Relaxed surfaces of SnCMn3 (Pm-3m)

Miller indices refer to the conventional cell with roughly a = 4.0 Å. A slab's termination, or an adsorbate's site, needn't be the most stable one. Unless it was free, the lattice is the bulk crystal's, which may come from another functional.

A (100) slab (6 C, 18 Mn and 6 Sn atoms), relaxed in r2SCAN with the first 10 atoms held:
30
Lattice="5.6976 0 0 0 5.8732 0 0 0 24.4992" pbc="T T F"
Mn 1.424 1.209 11.228
Mn 4.273 1.209 11.228
C 0 2.677 11.228
Mn 1.424 4.145 11.228
Mn 4.273 4.145 11.228
C 2.849 5.614 11.228
Mn 0 2.591 13.272
Sn 2.849 2.591 13.272
Sn 0 5.527 13.272
Mn 2.849 5.527 13.272
Mn 1.426 1.304 7.101
Mn 4.272 1.304 7.101
C 0 2.759 7.066
Mn 1.423 4.24 7.101
Mn 4.275 4.24 7.101
C 2.849 5.695 7.066
Mn 0 2.746 9.169
Sn 2.849 2.739 9.173
Sn 0 5.676 9.173
Mn 2.849 5.682 9.169
C 0 2.512 15.299
C 2.849 5.449 15.299
Mn 1.438 1.055 15.353
Mn 4.259 1.055 15.353
Mn 1.41 3.992 15.353
Mn 4.287 3.992 15.353
Mn 0 2.436 17.379
Mn 2.849 5.373 17.379
Sn 2.849 2.399 17.486
Sn 0 5.336 17.486

A (100) slab (12 C, 36 Mn and 12 Sn atoms), relaxed in r2SCAN:
60
Lattice="5.6976 0 0 0 11.7464 0 0 0 26.5431" pbc="T T F"
Sn 0 5.66 7.056
Sn 2.849 8.816 7.059
Mn 2.849 5.863 7.174
Mn 0 8.489 7.156
C 0 2.747 9.124
Mn 1.389 4.218 9.073
Mn 4.308 4.218 9.073
Mn 1.458 10.157 9.12
Mn 4.24 10.157 9.12
C 2.849 11.607 9.145
Mn 1.423 1.317 9.166
Mn 4.275 1.317 9.166
C 2.849 5.697 9.216
Mn 1.429 7.198 9.187
Mn 4.268 7.198 9.187
C 0 8.682 9.206
Sn 2.849 2.744 11.198
Mn 0 2.76 11.224
Mn 2.849 5.633 11.231
Sn 0 5.686 11.233
Mn 0 8.639 11.234
Sn 2.849 8.603 11.234
Mn 2.849 11.535 11.222
Sn 0 11.551 11.205
Mn 1.425 1.21 13.262
Mn 4.272 1.21 13.262
C 0 2.677 13.273
Mn 1.425 4.145 13.284
Mn 4.272 4.145 13.284
C 2.849 5.611 13.274
Mn 1.425 7.08 13.265
Mn 4.273 7.08 13.265
C 0 8.551 13.273
Mn 1.425 10.021 13.28
Mn 4.273 10.021 13.28
C 2.849 11.49 13.272
Mn 0 2.594 15.321
Sn 2.849 2.611 15.347
Sn 0 5.55 15.34
Mn 2.849 5.566 15.323
Mn 0 8.462 15.311
Sn 2.849 8.498 15.311
Sn 0 11.415 15.312
Mn 2.849 11.468 15.314
C 0 8.419 17.339
C 2.849 11.404 17.329
C 0 2.608 17.421
Mn 1.423 4.038 17.38
Mn 4.275 4.038 17.38
C 2.849 5.494 17.4
Mn 1.458 6.944 17.426
Mn 4.24 6.944 17.426
Mn 1.429 9.903 17.358
Mn 4.268 9.903 17.358
Mn 1.389 1.137 17.472
Mn 4.308 1.137 17.472
Mn 0 8.612 19.389
Mn 2.849 11.238 19.371
Sn 2.849 8.285 19.486
Sn 0 11.441 19.489
